Relaxed structures: Pm-3m TlCl(110) on R-3c Al2O3(01-12)

5 cells of TlCl(110) on 4 of Al2O3(01-12), with [1-10] along [01-1-1]; the film is strained by +0.1% and −4.7% in the plane and +2.6% along its normal. The learned potential PET-MAD placed the film on the substrate, for up to three pairs of terminations. DFT then relaxed up to 6 Å on each side of the interface, with the rest of the substrate held and the rest of the film rigid, and the same atoms of each slab alone.

The interface (80 Al, 35 Cl, 120 O and 35 Tl atoms), relaxed in r2SCAN+rVV10:
270
Lattice="0 5.1145 0 -18.9962 0 0 0 0 50.4" pbc="T T F"
O -15.855 1.017 7.612
O -11.106 1.017 7.612
O -6.357 1.017 7.612
O -1.608 1.017 7.612
O -15.013 3.575 7.614
O -10.264 3.575 7.614
O -5.515 3.575 7.614
O -0.766 3.575 7.614
Al -14.382 0.123 8.021
Al -9.633 0.123 8.021
Al -4.884 0.123 8.021
Al -0.135 0.123 8.021
Al -16.486 2.68 8.021
Al -11.737 2.68 8.021
Al -6.988 2.68 8.021
Al -2.239 2.68 8.021
O -18.066 1.597 8.527
O -13.317 1.597 8.527
O -8.568 1.597 8.527
O -3.819 1.597 8.527
O -17.552 4.154 8.527
O -12.803 4.154 8.527
O -8.053 4.154 8.527
O -3.304 4.154 8.527
Al -16.64 0.474 9.302
Al -11.89 0.474 9.302
Al -7.141 0.474 9.302
Al -2.392 0.474 9.302
Al -18.978 3.032 9.303
Al -14.229 3.032 9.303
Al -9.48 3.032 9.303
Al -4.731 3.032 9.303
O -15.886 2.291 9.751
O -11.137 2.291 9.751
O -6.388 2.291 9.751
O -1.639 2.291 9.751
O -14.982 4.849 9.752
O -10.233 4.849 9.752
O -5.484 4.849 9.752
O -0.735 4.849 9.752
O -17.358 0.562 11.028
O -12.609 0.562 11.028
O -7.86 0.562 11.028
O -3.111 0.562 11.028
O -18.26 3.118 11.029
O -13.511 3.118 11.029
O -8.762 3.118 11.029
O -4.013 3.118 11.029
Al -16.62 2.348 11.414
Al -11.871 2.348 11.414
Al -7.122 2.348 11.414
Al -2.373 2.348 11.414
Al -14.248 4.905 11.415
Al -9.499 4.905 11.415
Al -4.75 4.905 11.415
Al -0.001 4.905 11.415
O -15.167 1.233 12.122
O -10.418 1.233 12.122
O -5.669 1.233 12.122
O -0.92 1.233 12.122
O -15.702 3.791 12.122
O -10.952 3.791 12.122
O -6.203 3.791 12.122
O -1.454 3.791 12.122
Al -16.622 0.119 12.83
Al -11.873 0.119 12.83
Al -7.124 0.119 12.83
Al -2.374 0.119 12.83
Al -14.247 2.676 12.83
Al -9.498 2.676 12.83
Al -4.749 2.676 12.83
Al 0 2.676 12.83
O -17.349 1.909 13.185
O -12.6 1.909 13.185
O -7.851 1.909 13.185
O -3.102 1.909 13.185
O -18.269 4.466 13.185
O -13.52 4.466 13.185
O -8.771 4.466 13.185
O -4.022 4.466 13.185
O -15.894 0.206 14.53
O -11.145 0.206 14.53
O -6.396 0.206 14.53
O -1.647 0.206 14.53
O -14.974 2.763 14.53
O -10.225 2.763 14.53
O -5.476 2.763 14.53
O -0.727 2.763 14.53
Al -16.622 1.996 14.886
Al -11.873 1.996 14.886
Al -7.124 1.996 14.886
Al -2.374 1.996 14.886
Al -14.247 4.553 14.886
Al -9.498 4.553 14.886
Al -4.749 4.553 14.886
Al 0 4.553 14.886
O -18.076 0.881 15.594
O -13.327 0.881 15.594
O -8.578 0.881 15.594
O -3.829 0.881 15.594
O -17.542 3.438 15.594
O -12.793 3.438 15.594
O -8.044 3.438 15.594
O -3.295 3.438 15.594
Al -14.247 2.323 16.302
Al -9.498 2.323 16.302
Al -4.749 2.323 16.302
Al 0 2.323 16.302
Al -16.622 4.881 16.302
Al -11.873 4.881 16.302
Al -7.124 4.881 16.302
Al -2.374 4.881 16.302
O -15.894 1.556 16.657
O -11.145 1.556 16.657
O -6.396 1.556 16.657
O -1.647 1.556 16.657
O -14.974 4.114 16.657
O -10.225 4.114 16.657
O -5.476 4.114 16.657
O -0.727 4.114 16.657
O -18.269 2.411 18.002
O -13.52 2.411 18.002
O -8.771 2.411 18.002
O -4.022 2.411 18.002
O -17.349 4.968 18.002
O -12.6 4.968 18.002
O -7.851 4.968 18.002
O -3.102 4.968 18.002
Al -16.622 1.643 18.358
Al -11.873 1.643 18.358
Al -7.124 1.643 18.358
Al -2.374 1.643 18.358
Al -14.247 4.201 18.358
Al -9.498 4.201 18.358
Al -4.749 4.201 18.358
Al 0 4.201 18.358
O -10.416 0.529 19.048
O -10.953 3.083 19.048
O -15.171 0.529 19.055
O -5.665 0.529 19.051
O -0.92 0.526 19.059
O -15.706 3.084 19.053
O -6.198 3.083 19.052
O -1.452 3.082 19.056
Al -11.877 4.526 19.747
Al -7.126 4.525 19.748
Al -14.244 1.966 19.777
Al -9.5 1.966 19.772
Al -4.756 1.968 19.784
Al 0 1.965 19.771
Al -16.62 4.528 19.76
Al -2.379 4.523 19.764
O -12.6 1.202 20.149
O -7.851 1.203 20.146
O -13.516 3.757 20.14
O -8.764 3.755 20.14
O -17.354 1.2 20.172
O -3.109 1.197 20.165
O -4.009 3.75 20.163
O -18.262 3.755 20.159
O -0.747 2.03 21.448
O -15.886 4.573 21.421
O -11.136 4.573 21.397
O -6.38 4.576 21.395
O -1.642 4.566 21.431
O -14.959 2.039 21.461
O -10.22 2.038 21.454
O -5.468 2.036 21.473
Al -16.581 1.301 21.888
Al -11.863 1.296 21.867
Al -7.131 1.302 21.862
Al -2.429 1.287 21.894
Al -18.985 3.838 21.865
Al -14.232 3.807 21.861
Al -9.502 3.812 21.851
Al -4.746 3.819 21.886
O -13.318 0.139 22.62
O -8.586 0.138 22.599
O -12.803 2.724 22.61
O -8.074 2.722 22.623
O -18.07 0.153 22.657
O -3.83 0.151 22.663
O -17.559 2.717 22.655
O -3.32 2.724 22.692
Al -16.498 4.204 23.116
Al -11.785 4.201 23.077
Al -7.056 4.204 23.056
Al -2.267 4.195 23.138
Al -0.132 1.625 23.159
Al -14.292 1.623 23.349
Al -9.577 1.618 23.311
Al -4.884 1.63 23.346
O -11.101 0.718 23.534
O -6.414 0.734 23.53
O -15.842 0.733 23.557
O -1.609 0.732 23.558
O -15.033 3.322 23.599
O -10.31 3.324 23.588
O -5.581 3.344 23.588
O -0.769 3.308 23.602
Cl -13.202 1.623 25.499
Cl -8.785 1.528 25.607
Cl -4.516 1.506 25.739
Tl -18.39 4.112 25.913
Tl -10.562 4.17 26.015
Tl -6.447 4.205 26.028
Tl -14.757 4.158 26.098
Tl -2.773 4.134 26.304
Cl -16.644 1.681 26.471
Cl -1.071 1.599 26.554
Cl -4.898 4.141 28.725
Tl -14.582 1.588 28.79
Tl -10.782 1.585 28.924
Tl -6.886 1.597 28.925
Cl -12.537 4.142 28.918
Cl -8.696 4.141 28.863
Tl -18.223 1.59 29.008
Tl -2.961 1.587 29.044
Cl -1.21 4.148 28.967
Cl -16.368 4.162 29.096
Cl -16.353 1.587 31.685
Cl -12.554 1.587 31.685
Cl -8.754 1.587 31.685
Cl -4.955 1.587 31.685
Cl -1.156 1.587 31.685
Tl -18.253 4.144 31.685
Tl -14.453 4.144 31.685
Tl -10.654 4.144 31.685
Tl -6.855 4.144 31.685
Tl -3.055 4.144 31.685
Tl -18.253 1.587 34.438
Tl -14.453 1.587 34.438
Tl -10.654 1.587 34.438
Tl -6.855 1.587 34.438
Tl -3.055 1.587 34.438
Cl -16.353 4.144 34.438
Cl -12.554 4.144 34.438
Cl -8.754 4.144 34.438
Cl -4.955 4.144 34.438
Cl -1.156 4.144 34.438
Cl -16.353 1.587 37.192
Cl -12.554 1.587 37.192
Cl -8.754 1.587 37.192
Cl -4.955 1.587 37.192
Cl -1.156 1.587 37.192
Tl -18.253 4.144 37.192
Tl -14.453 4.144 37.192
Tl -10.654 4.144 37.192
Tl -6.855 4.144 37.192
Tl -3.055 4.144 37.192
Tl -18.246 1.587 39.992
Tl -14.446 1.587 39.992
Tl -10.647 1.587 39.992
Tl -6.848 1.587 39.992
Tl -3.049 1.587 39.992
Cl -16.349 4.145 40.034
Cl -12.55 4.145 40.034
Cl -8.751 4.145 40.034
Cl -4.951 4.145 40.034
Cl -1.152 4.145 40.034
Cl -16.363 1.589 42.695
Cl -12.563 1.589 42.695
Cl -8.764 1.589 42.695
Cl -4.965 1.589 42.695
Cl -1.165 1.589 42.695
Tl -18.26 4.145 42.744
Tl -14.461 4.145 42.744
Tl -10.662 4.145 42.744
Tl -6.862 4.145 42.744
Tl -3.063 4.145 42.744

The strained slab of Pm-3m TlCl(110) alone (35 Cl and 35 Tl atoms), relaxed in r2SCAN+rVV10:
70
Lattice="0 5.1145 0 -18.9962 0 0 0 0 30.24" pbc="T T F"
Tl -18.27 4.135 6.824
Tl -14.472 4.126 6.826
Tl -10.675 4.136 6.831
Tl -6.873 4.125 6.819
Tl -3.071 4.126 6.831
Cl -16.367 1.577 6.878
Cl -12.569 1.577 6.876
Cl -8.772 1.577 6.877
Cl -4.97 1.576 6.877
Cl -1.169 1.578 6.878
Cl -16.352 4.134 9.529
Cl -12.553 4.135 9.533
Cl -8.757 4.134 9.531
Cl -4.955 4.133 9.531
Cl -1.155 4.133 9.533
Tl -18.249 1.579 9.574
Tl -14.451 1.576 9.574
Tl -10.652 1.579 9.575
Tl -6.851 1.574 9.573
Tl -3.052 1.575 9.575
Cl -16.351 1.576 12.362
Cl -12.552 1.576 12.362
Cl -8.752 1.576 12.362
Cl -4.953 1.576 12.362
Cl -1.154 1.576 12.362
Tl -18.25 4.133 12.362
Tl -14.451 4.133 12.362
Tl -10.652 4.133 12.362
Tl -6.853 4.133 12.362
Tl -3.053 4.133 12.362
Tl -18.25 1.576 15.115
Tl -14.451 1.576 15.115
Tl -10.652 1.576 15.115
Tl -6.853 1.576 15.115
Tl -3.053 1.576 15.115
Cl -16.351 4.133 15.115
Cl -12.552 4.133 15.115
Cl -8.752 4.133 15.115
Cl -4.953 4.133 15.115
Cl -1.154 4.133 15.115
Cl -16.351 1.576 17.869
Cl -12.552 1.576 17.869
Cl -8.752 1.576 17.869
Cl -4.953 1.576 17.869
Cl -1.154 1.576 17.869
Tl -18.25 4.133 17.869
Tl -14.451 4.133 17.869
Tl -10.652 4.133 17.869
Tl -6.853 4.133 17.869
Tl -3.053 4.133 17.869
Tl -18.244 1.576 20.669
Tl -14.444 1.576 20.669
Tl -10.645 1.576 20.669
Tl -6.846 1.576 20.669
Tl -3.047 1.576 20.669
Cl -16.347 4.134 20.711
Cl -12.548 4.134 20.711
Cl -8.748 4.134 20.711
Cl -4.949 4.134 20.711
Cl -1.15 4.134 20.711
Cl -16.36 1.578 23.372
Cl -12.561 1.578 23.372
Cl -8.762 1.578 23.372
Cl -4.963 1.578 23.372
Cl -1.163 1.578 23.372
Tl -18.258 4.134 23.421
Tl -14.459 4.134 23.421
Tl -10.659 4.134 23.421
Tl -6.86 4.134 23.421
Tl -3.061 4.134 23.421
